Relaxed structures from a DFT study of these cases:
- a 2-atom Sb cluster on bare α-Al2O3(0001)
- a single Sb adatom on bare α-Al2O3(0001)
- a 3-atom Sb cluster on bare α-Al2O3(0001)
- a 4-atom Sb cluster on bare α-Al2O3(0001)
- a 5-atom Sb cluster on bare α-Al2O3(0001)
- a 6-atom Sb cluster on bare α-Al2O3(0001)

They can include metastable forms and reference structures, such as a clean host or a free molecule. Learned potentials proposed many of the starting structures, and made any amorphous part.

A slab (Al56O84Sb5, net moment 1 μB), relaxed in PBEsol with the first 35 atoms held:
145
Lattice="12.5758 0 0 -6.2879 10.891 0 0 0 25.3" pbc="T T F"
Al 0.001 0 2
Al 8.085 1.556 2
Al 3.594 3.112 2
Al -0.897 4.668 2
Al 7.187 6.224 2
Al 2.696 7.78 2
Al -1.796 9.336 2
O 11.002 0.59 2.137
O 1.299 1.069 2.137
O 3.871 1.453 2.137
O 6.511 2.146 2.137
O 9.383 2.625 2.137
O -0.621 3.009 2.137
O 2.019 3.702 2.137
O 4.892 4.181 2.137
O 7.464 4.565 2.137
O -2.472 5.258 2.137
O 0.401 5.737 2.137
O 2.972 6.121 2.137
O 5.612 6.814 2.137
O -4.091 7.293 2.137
O -1.519 7.677 2.137
O 1.121 8.369 2.137
O 3.994 8.848 2.137
O 6.565 9.233 2.137
O -3.37 9.925 2.137
O -0.498 10.404 2.137
O 2.074 10.789 2.137
Al 5.39 1.038 3.002
Al 0.899 2.593 3.002
Al 8.984 4.149 3.002
Al 4.492 5.705 3.002
Al 0.001 7.261 3.002
Al -4.49 8.817 3.002
Al 3.594 10.373 3.002
Al 2.692 0.514 3.298
Al 10.779 2.076 3.302
Al 6.295 3.624 3.292
Al 1.789 5.187 3.296
Al -2.689 6.743 3.296
Al 5.394 8.305 3.292
Al 0.898 9.857 3.298
O 4.279 0.076 4.289
O 6.79 0.571 4.292
O 9.596 0.931 4.287
O -0.215 1.615 4.299
O 2.294 2.105 4.293
O 5.096 2.512 4.312
O 7.864 3.177 4.289
O 10.389 3.667 4.288
O 0.616 4.044 4.293
O 3.383 4.721 4.297
O 5.892 5.237 4.28
O 8.708 5.593 4.274
O -1.098 6.291 4.284
O 1.423 6.78 4.309
O 4.199 7.157 4.294
O 6.95 7.828 4.296
O -3.092 8.339 4.286
O -0.28 8.716 4.293
O 2.475 9.405 4.289
O 4.987 9.894 4.286
O -4.782 10.265 4.291
Al 8.094 1.562 5.194
Al 3.56 3.088 5.205
Al -0.897 4.67 5.195
Al 7.225 6.207 5.164
Al 2.695 7.814 5.207
Al -1.8 9.34 5.19
Al 6.28 10.882 5.2
Al 4.495 5.703 5.481
Al 5.393 1.042 5.6
Al 0.884 2.582 5.612
Al 8.997 4.145 5.638
Al 0.004 7.257 5.604
Al -4.497 8.825 5.631
Al 3.594 10.39 5.605
O 8.28 7.174 6.443
O 8.372 0.107 6.506
O 11.168 0.479 6.516
O 1.119 0.965 6.517
O 3.897 1.687 6.521
O 6.681 2.045 6.502
O 9.195 2.512 6.479
O -0.612 3.213 6.507
O 2.194 3.576 6.495
O 7.442 4.787 6.465
O -2.273 5.161 6.462
O 0.229 5.645 6.51
O -1.506 7.885 6.494
O 1.31 8.247 6.507
O 3.799 8.765 6.495
O 6.547 9.445 6.477
O -3.181 9.829 6.473
O -0.678 10.324 6.502
O 4.732 4.193 6.583
O 3.06 6.282 6.56
O 5.695 6.643 6.58
Al 2.68 0.485 7.534
Al 10.767 2.095 7.525
Al 6.35 3.617 7.496
Al -2.705 6.735 7.493
Al 5.393 8.332 7.523
Al 0.895 9.876 7.508
Al 1.766 5.165 7.553
Al 8.105 1.599 7.801
Al 3.576 3.105 7.835
Al -0.939 4.665 7.795
Al 7.245 6.242 7.758
Al 2.692 7.809 7.836
Al -1.825 9.331 7.78
Al -6.269 10.873 7.803
Al 4.447 5.732 8.03
O 7.715 3.14 8.643
O -2.054 3.567 8.644
O 3.206 4.66 8.623
O 8.724 5.776 8.583
O 4.234 7.357 8.629
O 6.813 7.767 8.589
O -2.951 8.224 8.614
O -0.286 8.943 8.649
O 6.983 0.469 8.659
Al 5.394 1.04 8.733
O 9.604 1.169 8.684
O -0.413 1.506 8.672
O 2.465 1.984 8.685
O 5.138 2.721 8.665
O 0.597 4.252 8.676
O 6.035 5.161 8.691
O -1.317 6.196 8.664
O 1.567 6.677 8.659
Al -0.015 7.272 8.745
O 2.281 9.325 8.682
O 5.169 9.783 8.682
O -4.761 10.417 8.676
O -2.204 10.859 8.665
Al 0.881 2.586 8.796
Al 3.591 10.397 8.765
Al 9.004 4.181 9.226
Al -4.485 8.781 9.179
Sb 5.88 4.949 10.853
Sb 5.857 7.769 11.318
Sb 8.531 4.877 11.832
Sb -3.811 7.738 11.846
Sb 6.883 7.221 13.871

A slab (Al56O84Sb5, net moment 1 μB), relaxed in rev-vdW-DF2 with the first 35 atoms held:
145
Lattice="12.5758 0 0 -6.2879 10.891 0 0 0 25.3" pbc="T T F"
Al 0.001 0 2
Al 8.085 1.556 2
Al 3.594 3.112 2
Al -0.897 4.668 2
Al 7.187 6.224 2
Al 2.696 7.78 2
Al -1.796 9.336 2
O 11.002 0.59 2.137
O 1.299 1.069 2.137
O 3.871 1.453 2.137
O 6.511 2.146 2.137
O 9.383 2.625 2.137
O -0.621 3.009 2.137
O 2.019 3.702 2.137
O 4.892 4.181 2.137
O 7.464 4.565 2.137
O -2.472 5.258 2.137
O 0.401 5.737 2.137
O 2.972 6.121 2.137
O 5.612 6.814 2.137
O -4.091 7.293 2.137
O -1.519 7.677 2.137
O 1.121 8.369 2.137
O 3.994 8.848 2.137
O 6.565 9.233 2.137
O -3.37 9.925 2.137
O -0.498 10.404 2.137
O 2.074 10.789 2.137
Al 5.39 1.038 3.002
Al 0.899 2.593 3.002
Al 8.984 4.149 3.002
Al 4.492 5.705 3.002
Al 0.001 7.261 3.002
Al -4.49 8.817 3.002
Al 3.594 10.373 3.002
Al 2.692 0.514 3.305
Al 10.78 2.076 3.309
Al 6.294 3.624 3.3
Al 1.789 5.187 3.304
Al -2.689 6.743 3.303
Al 5.394 8.306 3.299
Al 0.898 9.857 3.305
O 4.278 0.073 4.3
O 6.789 0.569 4.301
O 9.595 0.933 4.298
O -0.216 1.616 4.307
O 2.294 2.104 4.3
O 5.095 2.513 4.322
O 7.864 3.178 4.299
O 10.389 3.667 4.298
O 0.617 4.046 4.301
O 3.382 4.72 4.307
O 5.894 5.235 4.293
O 8.707 5.595 4.285
O -1.099 6.29 4.293
O 1.426 6.78 4.319
O 4.199 7.157 4.305
O 6.949 7.829 4.307
O -3.092 8.338 4.295
O -0.279 8.716 4.302
O 2.475 9.406 4.298
O 4.989 9.894 4.296
O -4.783 10.265 4.299
Al 8.092 1.561 5.205
Al 3.557 3.086 5.215
Al -0.896 4.669 5.206
Al 7.225 6.209 5.178
Al 2.696 7.816 5.218
Al -1.798 9.337 5.2
Al 6.28 10.885 5.211
Al 4.495 5.702 5.501
Al 5.391 1.041 5.62
Al 0.884 2.583 5.631
Al 0.005 7.256 5.625
Al -4.497 8.826 5.645
Al 3.595 10.392 5.626
Al 8.997 4.145 5.652
O 8.367 0.109 6.523
O 11.173 0.486 6.531
O 1.122 0.964 6.532
O 3.891 1.687 6.536
O 6.683 2.046 6.515
O 9.199 2.512 6.497
O -0.614 3.214 6.522
O 2.196 3.579 6.511
O 7.442 4.786 6.487
O -2.275 5.165 6.481
O 0.23 5.639 6.525
O 8.279 7.178 6.464
O -1.51 7.884 6.508
O 1.312 8.251 6.525
O 3.802 8.763 6.511
O 6.547 9.444 6.497
O -3.183 9.832 6.492
O -0.676 10.317 6.517
O 4.737 4.19 6.607
O 3.056 6.281 6.583
O 5.696 6.644 6.604
Al 2.681 0.489 7.548
Al 10.77 2.095 7.541
Al 6.351 3.61 7.509
Al -2.704 6.737 7.512
Al 5.392 8.335 7.544
Al 0.894 9.876 7.524
Al 1.764 5.164 7.567
Al 8.105 1.597 7.821
Al -0.937 4.665 7.815
Al 7.245 6.245 7.784
Al -1.821 9.33 7.799
Al -6.27 10.879 7.824
Al 3.575 3.101 7.852
Al 2.688 7.814 7.855
Al 4.446 5.734 8.073
O 3.204 4.657 8.649
O 8.725 5.776 8.613
O 6.816 7.77 8.62
O -2.949 8.227 8.638
O 6.979 0.472 8.689
O 9.603 1.163 8.711
O -0.406 1.511 8.703
O 2.463 1.988 8.716
O 5.135 2.712 8.693
O 7.717 3.139 8.667
O -2.055 3.569 8.667
O 0.597 4.247 8.704
O 6.032 5.163 8.732
O -1.311 6.197 8.694
O 1.563 6.681 8.688
O 4.229 7.361 8.656
O -0.286 8.938 8.68
O 2.284 9.329 8.712
O 5.166 9.791 8.709
O -4.762 10.42 8.701
O -2.198 10.86 8.691
Al 5.394 1.038 8.848
Al 0.883 2.588 8.898
Al -0.015 7.272 8.856
Al 3.591 10.396 8.877
Al -4.482 8.785 9.203
Al 9.006 4.181 9.26
Sb 5.86 4.9 10.903
Sb 5.82 7.758 11.418
Sb 8.54 4.828 11.885
Sb -3.809 7.729 11.887
Sb 6.903 7.332 13.994

A slab (Al56O84Sb6), relaxed in r2SCAN+rVV10 with the first 35 atoms held:
146
Lattice="12.5758 0 0 -6.2879 10.891 0 0 0 25.3" pbc="T T F"
Al 0.001 0 2
Al 8.085 1.556 2
Al 3.594 3.112 2
Al -0.897 4.668 2
Al 7.187 6.224 2
Al 2.696 7.78 2
Al -1.796 9.336 2
O 11.002 0.59 2.137
O 1.299 1.069 2.137
O 3.871 1.453 2.137
O 6.511 2.146 2.137
O 9.383 2.625 2.137
O -0.621 3.009 2.137
O 2.019 3.702 2.137
O 4.892 4.181 2.137
O 7.464 4.565 2.137
O -2.472 5.258 2.137
O 0.401 5.737 2.137
O 2.972 6.121 2.137
O 5.612 6.814 2.137
O -4.091 7.293 2.137
O -1.519 7.677 2.137
O 1.121 8.369 2.137
O 3.994 8.848 2.137
O 6.565 9.233 2.137
O -3.37 9.925 2.137
O -0.498 10.404 2.137
O 2.074 10.789 2.137
Al 5.39 1.038 3.002
Al 0.899 2.593 3.002
Al 8.984 4.149 3.002
Al 4.492 5.705 3.002
Al 0.001 7.261 3.002
Al -4.49 8.817 3.002
Al 3.594 10.373 3.002
Al 2.687 0.52 3.279
Al 10.785 2.068 3.282
Al 6.288 3.636 3.279
Al 1.798 5.189 3.282
Al -2.692 6.744 3.279
Al 5.391 8.301 3.284
Al 0.902 9.847 3.283
O 4.286 0.05 4.275
O 6.789 0.559 4.286
O 9.589 0.95 4.292
O -0.21 1.621 4.265
O 2.328 2.116 4.289
O 5.094 2.484 4.28
O 7.86 3.153 4.301
O 10.378 3.68 4.278
O 0.624 4.046 4.276
O 3.39 4.74 4.267
O 5.911 5.222 4.291
O 8.685 5.588 4.278
O -1.12 6.279 4.292
O 1.396 6.788 4.285
O 4.211 7.157 4.281
O 6.968 7.843 4.269
O -3.095 8.331 4.272
O -0.298 8.727 4.303
O 2.482 9.404 4.275
O 4.989 9.906 4.27
O -4.773 10.265 4.27
Al 0 0.003 5.171
Al 8.089 1.53 5.223
Al 3.596 3.155 5.183
Al -0.875 4.655 5.178
Al 7.184 6.25 5.185
Al 2.7 7.787 5.18
Al -1.832 9.309 5.179
Al 5.38 1.022 5.473
Al 8.983 4.148 5.5
Al 0.911 2.588 5.614
Al 4.499 5.712 5.598
Al 0.014 7.262 5.627
Al -4.509 8.83 5.616
Al 3.608 10.373 5.599
O 1.12 0.95 6.42
O -0.617 3.224 6.437
O 8.292 7.184 6.435
O 6.544 9.444 6.438
O 8.391 0.122 6.486
O 11.18 0.49 6.477
O 6.598 1.967 6.527
O 9.187 2.597 6.539
O 2.236 3.584 6.455
O 4.711 4.081 6.471
O 7.541 4.722 6.548
O -2.342 5.135 6.524
O 0.185 5.628 6.498
O 2.984 6.321 6.468
O 5.81 6.686 6.481
O -1.522 7.88 6.476
O 1.314 8.282 6.459
O 3.82 8.752 6.481
O -3.163 9.813 6.461
O 3.96 1.567 6.553
O -0.7 10.389 6.582
Al 2.625 0.499 7.449
Al -2.741 6.783 7.435
Al 10.847 2.062 7.522
Al 1.795 5.173 7.501
Al 5.425 8.309 7.493
Al 0.92 9.813 7.542
Al 6.257 3.635 7.563
Al 2.701 7.763 7.746
Al 3.564 3.114 7.801
Al -0.842 4.624 7.766
Al 7.195 6.266 7.803
Al -1.811 9.266 7.792
Al -6.266 10.888 7.753
Al 8.101 1.513 7.866
Al 5.418 1.041 8.023
Al 8.967 4.113 8.13
O -4.742 10.418 8.535
O 6.93 0.412 8.603
O -0.341 1.532 8.604
O 2.426 1.981 8.561
O 5.095 2.65 8.59
O 7.684 3.076 8.598
O -2.029 3.571 8.578
O 0.654 4.176 8.616
O 6.066 5.139 8.643
O 8.752 5.781 8.573
O 1.562 6.663 8.57
O 4.227 7.365 8.62
O 6.827 7.784 8.623
O -2.967 8.207 8.618
O -0.28 8.844 8.609
O 5.193 9.783 8.632
O 9.644 1.114 8.65
O 3.199 4.641 8.651
O 2.318 9.279 8.653
O -2.163 10.865 8.695
Al 4.49 5.713 8.831
O -1.253 6.173 8.764
Al 3.62 10.347 8.827
Al 0.92 2.55 9.198
Al 0.108 7.284 9.223
Al -4.5 8.839 9.195
Sb -2.11 5.891 10.75
Sb 4.218 0.118 10.874
Sb 1.868 1.508 11.821
Sb -0.021 4.171 11.78
Sb -4.265 9.567 11.803
Sb 0.26 6.925 11.918

A slab (Al56O84Sb6), relaxed in r2SCAN+rVV10 with the first 35 atoms held:
146
Lattice="12.5758 0 0 -6.2879 10.891 0 0 0 25.3" pbc="T T F"
Al 0.001 0 2
Al 8.085 1.556 2
Al 3.594 3.112 2
Al -0.897 4.668 2
Al 7.187 6.224 2
Al 2.696 7.78 2
Al -1.796 9.336 2
O 11.002 0.59 2.137
O 1.299 1.069 2.137
O 3.871 1.453 2.137
O 6.511 2.146 2.137
O 9.383 2.625 2.137
O -0.621 3.009 2.137
O 2.019 3.702 2.137
O 4.892 4.181 2.137
O 7.464 4.565 2.137
O -2.472 5.258 2.137
O 0.401 5.737 2.137
O 2.972 6.121 2.137
O 5.612 6.814 2.137
O -4.091 7.293 2.137
O -1.519 7.677 2.137
O 1.121 8.369 2.137
O 3.994 8.848 2.137
O 6.565 9.233 2.137
O -3.37 9.925 2.137
O -0.498 10.404 2.137
O 2.074 10.789 2.137
Al 5.39 1.038 3.002
Al 0.899 2.593 3.002
Al 8.984 4.149 3.002
Al 4.492 5.705 3.002
Al 0.001 7.261 3.002
Al -4.49 8.817 3.002
Al 3.594 10.373 3.002
Al 2.695 0.522 3.29
Al 10.785 2.063 3.276
Al 6.277 3.629 3.282
Al 1.805 5.189 3.283
Al -2.688 6.752 3.275
Al 5.384 8.304 3.286
Al 0.898 9.848 3.286
O 4.272 0.059 4.292
O 6.775 0.554 4.276
O 9.583 0.961 4.294
O -0.215 1.627 4.272
O 2.306 2.113 4.281
O 5.104 2.489 4.286
O 7.873 3.168 4.291
O 10.386 3.691 4.268
O 0.63 4.035 4.26
O 3.397 4.73 4.279
O 5.921 5.219 4.306
O 8.681 5.602 4.29
O -1.138 6.268 4.284
O 1.401 6.784 4.278
O 4.215 7.147 4.282
O 6.971 7.85 4.284
O -3.101 8.338 4.283
O -0.292 8.708 4.277
O 2.484 9.407 4.278
O 4.996 9.901 4.274
O -4.779 10.265 4.279
Al -0.84 4.651 5.134
Al 0.001 0.009 5.172
Al 8.044 1.52 5.184
Al 3.593 3.112 5.189
Al 7.175 6.268 5.182
Al 2.702 7.782 5.189
Al -1.798 9.332 5.187
Al 8.986 4.146 5.442
Al 5.373 1.027 5.606
Al 0.916 2.586 5.623
Al 4.486 5.697 5.601
Al 0.012 7.274 5.618
Al -4.492 8.839 5.589
Al 3.586 10.365 5.62
O 11.194 0.488 6.433
O -0.653 3.237 6.439
O 0.188 5.612 6.41
O -1.534 7.9 6.434
O 8.362 0.147 6.468
O 1.11 0.957 6.458
O 3.874 1.66 6.495
O 6.682 2.027 6.482
O 9.221 2.651 6.55
O 2.215 3.604 6.455
O 4.724 4.083 6.503
O 2.982 6.323 6.484
O 5.812 6.68 6.487
O 8.297 7.188 6.498
O 1.314 8.274 6.458
O 3.814 8.735 6.454
O 6.581 9.432 6.496
O -3.214 9.809 6.509
O -0.685 10.302 6.501
O 7.578 4.727 6.598
O -2.433 5.079 6.58
Al 10.828 2.016 7.425
Al -2.65 6.798 7.442
Al 2.67 0.544 7.503
Al 1.785 5.201 7.489
Al 5.351 8.343 7.498
Al 0.907 9.815 7.53
Al 6.251 3.587 7.551
Al -0.841 4.682 7.721
Al -0.015 0.033 7.765
Al 8.074 1.507 7.803
Al 3.548 3.11 7.779
Al 7.15 6.26 7.794
Al 2.664 7.798 7.784
Al -1.766 9.324 7.787
Al 8.935 4.136 7.915
O -1.272 6.218 8.483
O 9.642 1.118 8.568
O -0.378 1.593 8.581
O 2.425 2.019 8.627
O 7.721 3.084 8.596
O 10.494 3.583 8.646
O 0.627 4.218 8.555
O 3.181 4.641 8.643
O 6.057 5.124 8.645
O 1.52 6.685 8.597
O 4.208 7.369 8.626
O -2.937 8.215 8.628
O -0.268 8.844 8.628
O 2.34 9.348 8.611
O 5.138 9.821 8.6
O -2.215 10.842 8.649
O 6.942 0.431 8.665
O 5.083 2.678 8.659
O 8.74 5.768 8.673
O 6.785 7.768 8.652
Al -4.502 8.862 8.721
O -4.794 10.514 8.653
Al 5.365 1.019 8.824
Al 4.473 5.712 8.794
Al 0.902 2.623 9.175
Al -0.026 7.209 9.202
Al 3.608 10.382 9.181
Sb 10.197 3.165 10.697
Sb 9.093 5.941 10.837
Sb 0.277 3.455 11.743
Sb -0.915 6.425 11.72
Sb 9.794 0.318 11.804
Sb -0.143 0.583 11.879

A slab (Al56O84Sb6), relaxed in r2SCAN+rVV10 with the first 35 atoms held:
146
Lattice="12.5758 0 0 -6.2879 10.891 0 0 0 25.3" pbc="T T F"
Al 0.001 0 2
Al 8.085 1.556 2
Al 3.594 3.112 2
Al -0.897 4.668 2
Al 7.187 6.224 2
Al 2.696 7.78 2
Al -1.796 9.336 2
O 11.002 0.59 2.137
O 1.299 1.069 2.137
O 3.871 1.453 2.137
O 6.511 2.146 2.137
O 9.383 2.625 2.137
O -0.621 3.009 2.137
O 2.019 3.702 2.137
O 4.892 4.181 2.137
O 7.464 4.565 2.137
O -2.472 5.258 2.137
O 0.401 5.737 2.137
O 2.972 6.121 2.137
O 5.612 6.814 2.137
O -4.091 7.293 2.137
O -1.519 7.677 2.137
O 1.121 8.369 2.137
O 3.994 8.848 2.137
O 6.565 9.233 2.137
O -3.37 9.925 2.137
O -0.498 10.404 2.137
O 2.074 10.789 2.137
Al 5.39 1.038 3.002
Al 0.899 2.593 3.002
Al 8.984 4.149 3.002
Al 4.492 5.705 3.002
Al 0.001 7.261 3.002
Al -4.49 8.817 3.002
Al 3.594 10.373 3.002
Al 2.696 0.519 3.287
Al 10.785 2.067 3.276
Al 6.281 3.632 3.281
Al 1.802 5.189 3.282
Al -2.689 6.75 3.28
Al 5.389 8.3 3.283
Al 0.895 9.849 3.284
O 4.276 0.059 4.286
O 6.786 0.554 4.278
O 9.586 0.954 4.296
O -0.217 1.62 4.28
O 2.304 2.114 4.282
O 5.105 2.489 4.282
O 7.876 3.166 4.282
O 10.386 3.684 4.276
O 0.622 4.035 4.267
O 3.394 4.728 4.275
O 5.918 5.227 4.3
O 8.688 5.6 4.287
O -1.136 6.269 4.29
O 1.398 6.781 4.274
O 4.21 7.158 4.28
O 6.968 7.849 4.279
O -3.098 8.341 4.276
O -0.297 8.707 4.278
O 2.485 9.405 4.275
O 4.993 9.905 4.279
O -4.78 10.27 4.278
Al 0.007 0.002 5.178
Al 8.054 1.534 5.187
Al 3.596 3.112 5.183
Al -0.857 4.652 5.157
Al 7.189 6.263 5.198
Al 2.69 7.778 5.175
Al -1.805 9.327 5.191
Al 8.984 4.148 5.467
Al 5.377 1.026 5.593
Al 0.914 2.589 5.61
Al 4.497 5.701 5.59
Al -0.012 7.27 5.624
Al -4.489 8.83 5.595
Al 3.59 10.372 5.582
O 0.184 5.612 6.429
O 1.312 8.277 6.439
O 8.381 0.128 6.489
O 11.178 0.486 6.473
O 1.111 0.965 6.472
O 3.879 1.661 6.489
O 6.683 2.02 6.475
O 9.217 2.622 6.534
O -0.634 3.229 6.454
O 2.209 3.601 6.459
O 4.717 4.084 6.49
O 7.552 4.723 6.547
O 2.989 6.325 6.463
O 5.803 6.69 6.487
O 8.288 7.211 6.485
O -1.545 7.888 6.463
O 3.812 8.767 6.481
O 6.573 9.448 6.486
O -3.206 9.817 6.495
O -0.684 10.305 6.488
O -2.402 5.078 6.584
Al 10.827 2.058 7.426
Al 2.693 0.526 7.491
Al 6.261 3.61 7.527
Al 1.786 5.196 7.465
Al 5.378 8.317 7.48
Al 0.876 9.814 7.503
Al -2.683 6.783 7.551
Al 0.015 0.028 7.767
Al 8.063 1.545 7.79
Al 3.568 3.114 7.767
Al -0.855 4.713 7.757
Al 7.176 6.264 7.811
Al 2.656 7.769 7.752
Al -1.775 9.316 7.782
Al 8.936 4.198 8.008
O 1.522 6.665 8.545
O 6.956 0.437 8.649
O 9.628 1.144 8.597
O -0.378 1.578 8.622
O 2.452 2.01 8.632
O 5.095 2.684 8.643
O 7.712 3.102 8.584
O -2.067 3.578 8.633
O 0.631 4.219 8.582
O 3.179 4.64 8.635
O 6.044 5.128 8.626
O 8.704 5.808 8.61
O -1.262 6.221 8.59
O 4.199 7.375 8.614
O -0.268 8.859 8.613
O 2.29 9.301 8.626
O 5.173 9.81 8.626
O -4.773 10.498 8.65
O -2.2 10.851 8.636
O 6.771 7.782 8.651
O -2.926 8.248 8.666
Al 5.38 1.027 8.81
Al 4.469 5.717 8.789
Al -4.498 8.842 8.803
Al 3.588 10.365 8.757
Al 0.923 2.61 9.079
Al 0.013 7.241 9.21
Sb 10.418 3.029 10.722
Sb 0.328 3.93 11.716
Sb 8.89 5.068 11.826
Sb 0.573 6.738 11.787
Sb -1.908 6.867 13.074
Sb -1.729 4.112 13.813

A slab (Al56O84Sb6), relaxed in r2SCAN+rVV10 with the first 35 atoms held:
146
Lattice="12.5758 0 0 -6.2879 10.891 0 0 0 25.3" pbc="T T F"
Al 0.001 0 2
Al 8.085 1.556 2
Al 3.594 3.112 2
Al -0.897 4.668 2
Al 7.187 6.224 2
Al 2.696 7.78 2
Al -1.796 9.336 2
O 11.002 0.59 2.137
O 1.299 1.069 2.137
O 3.871 1.453 2.137
O 6.511 2.146 2.137
O 9.383 2.625 2.137
O -0.621 3.009 2.137
O 2.019 3.702 2.137
O 4.892 4.181 2.137
O 7.464 4.565 2.137
O -2.472 5.258 2.137
O 0.401 5.737 2.137
O 2.972 6.121 2.137
O 5.612 6.814 2.137
O -4.091 7.293 2.137
O -1.519 7.677 2.137
O 1.121 8.369 2.137
O 3.994 8.848 2.137
O 6.565 9.233 2.137
O -3.37 9.925 2.137
O -0.498 10.404 2.137
O 2.074 10.789 2.137
Al 5.39 1.038 3.002
Al 0.899 2.593 3.002
Al 8.984 4.149 3.002
Al 4.492 5.705 3.002
Al 0.001 7.261 3.002
Al -4.49 8.817 3.002
Al 3.594 10.373 3.002
Al 2.694 0.521 3.283
Al 10.78 2.072 3.283
Al 6.288 3.632 3.282
Al 1.8 5.179 3.278
Al -2.7 6.744 3.281
Al 5.394 8.298 3.28
Al 0.9 9.859 3.28
O 4.276 0.066 4.277
O 6.791 0.56 4.28
O 9.584 0.929 4.282
O -0.22 1.624 4.283
O 2.298 2.123 4.276
O 5.103 2.488 4.274
O 7.87 3.171 4.284
O 10.381 3.666 4.28
O 0.602 4.058 4.288
O 3.379 4.735 4.27
O 5.899 5.229 4.277
O 8.699 5.6 4.28
O -1.107 6.279 4.287
O 1.4 6.794 4.282
O 4.213 7.159 4.271
O 6.984 7.841 4.274
O -3.068 8.336 4.296
O -0.294 8.711 4.287
O 2.465 9.386 4.295
O 4.99 9.894 4.279
O -4.775 10.261 4.274
Al 8.079 1.554 5.185
Al 3.595 3.12 5.168
Al -0.918 4.648 5.182
Al 7.191 6.227 5.178
Al 2.725 7.768 5.175
Al -1.795 9.364 5.194
Al -6.285 10.889 5.173
Al 0.001 7.255 5.499
Al 5.384 1.052 5.585
Al 0.901 2.587 5.616
Al 8.973 4.144 5.587
Al 4.51 5.702 5.6
Al -4.488 8.813 5.588
Al 3.586 10.376 5.589
O 1.115 0.946 6.438
O 4.703 4.071 6.45
O 2.977 6.348 6.435
O 8.361 0.104 6.49
O 11.167 0.478 6.47
O 3.873 1.667 6.472
O 6.679 2.038 6.484
O 9.201 2.534 6.493
O -0.596 3.255 6.5
O 2.187 3.615 6.455
O 7.471 4.772 6.482
O -2.302 5.13 6.475
O 0.233 5.68 6.531
O 5.804 6.714 6.454
O 8.309 7.195 6.483
O -1.439 7.839 6.541
O 3.782 8.751 6.475
O 6.574 9.43 6.476
O -3.184 9.798 6.484
O -0.694 10.327 6.476
O 1.215 8.211 6.558
Al 1.862 5.192 7.417
Al 2.67 0.549 7.476
Al 10.8 2.072 7.496
Al 6.262 3.648 7.47
Al -2.715 6.721 7.508
Al 5.389 8.286 7.476
Al 0.883 9.887 7.521
Al 0.001 0.015 7.744
Al 3.562 3.12 7.747
Al 8.083 1.571 7.767
Al -0.9 4.643 7.778
Al 7.161 6.223 7.76
Al 2.716 7.768 7.783
Al -1.813 9.367 7.801
Al -0.019 7.304 8.148
O 6.956 0.476 8.645
O 9.603 1.146 8.634
O -0.376 1.548 8.569
O 2.428 2.027 8.576
O 5.089 2.712 8.627
O 7.664 3.091 8.634
O 3.202 4.668 8.57
O 6.026 5.126 8.606
O 8.686 5.802 8.635
O -1.274 6.192 8.579
O 1.539 6.643 8.591
O 4.227 7.328 8.6
O 6.779 7.746 8.632
O -2.933 8.228 8.622
O -0.281 8.938 8.606
O 2.304 9.303 8.627
O 5.167 9.782 8.61
O -4.775 10.483 8.624
O -2.22 10.89 8.639
O -2.02 3.56 8.656
Al 5.375 1.054 8.79
Al 8.973 4.146 8.779
O 0.639 4.232 8.79
Al -4.505 8.822 8.778
Al 3.598 10.378 8.789
Al 4.482 5.699 9.069
Al 0.909 2.469 9.256
Sb 0.725 5.217 10.758
Sb 5.212 3.981 11.604
Sb 3.282 6.188 11.691
Sb 0.691 2.664 11.906
Sb 3.323 2.191 12.761
Sb 3.938 4.675 14.012
